Relaxed structures: BaMgBiH

Films of BaMgBiH were cut with (100) or (101) faces. Each has the bulk's composition, and bare surfaces. Indices refer to the conventional cell of the ordered crystal (P4/nmm). The in-plane lattice was held at the bulk's, and all atoms relaxed.

The (101) surface of BaMgBiH (P4/nmm), 8.4 Å film, relaxed in HSE06:
16
Lattice="10.646 0 0 0 4.7174 0 0 0 20.9317" pbc="T T F"
Bi 7.899 0 6.477
H 3.896 0 7.417
Mg 9.11 2.359 7.374
Ba 5.259 2.359 7.821
Ba 1.818 0 8.939
H 2.968 2.359 9.329
Mg 8.339 0 9.366
Bi 10.033 2.359 10.194
Bi 5.668 0 10.737
H 2.088 0 11.603
Mg 7.363 2.359 11.566
Ba 3.238 2.359 11.993
Ba 10.443 0 13.111
H 1.16 2.359 13.514
Mg 6.592 0 13.558
Bi 7.802 2.359 14.455

The (101) surface of BaMgBiH (P4/nmm), 8.4 Å film, relaxed in PBEsol:
16
Lattice="10.2756 0 0 0 4.7093 0 0 0 20.9317" pbc="T T F"
Bi 7.777 0 6.503
H 3.872 0 7.419
Mg 8.96 2.355 7.448
Ba 5.152 2.355 7.81
Ba 1.821 0 8.948
H 2.915 2.355 9.324
Mg 8.102 0 9.402
Bi 9.773 2.355 10.293
Bi 5.383 0 10.638
Mg 7.054 2.355 11.529
H 1.965 0 11.608
Ba 3.059 2.355 11.984
Ba 10.004 0 13.122
Mg 6.195 0 13.484
H 1.008 2.355 13.512
Bi 7.379 2.355 14.429

The (101) surface of BaMgBiH (P4/nmm), 8.4 Å film, relaxed in r2SCAN:
16
Lattice="10.6688 0 0 0 4.7264 0 0 0 20.9317" pbc="T T F"
Bi 7.926 0 6.481
H 3.899 0 7.399
Mg 9.132 2.363 7.372
Ba 5.268 2.363 7.805
Ba 1.819 0 8.936
H 2.976 2.363 9.324
Mg 8.362 0 9.369
Bi 10.047 2.363 10.198
Bi 5.689 0 10.733
H 2.091 0 11.608
Mg 7.373 2.363 11.563
Ba 3.248 2.363 11.995
Ba 10.467 0 13.127
H 1.168 2.363 13.532
Mg 6.603 0 13.56
Bi 7.81 2.363 14.451
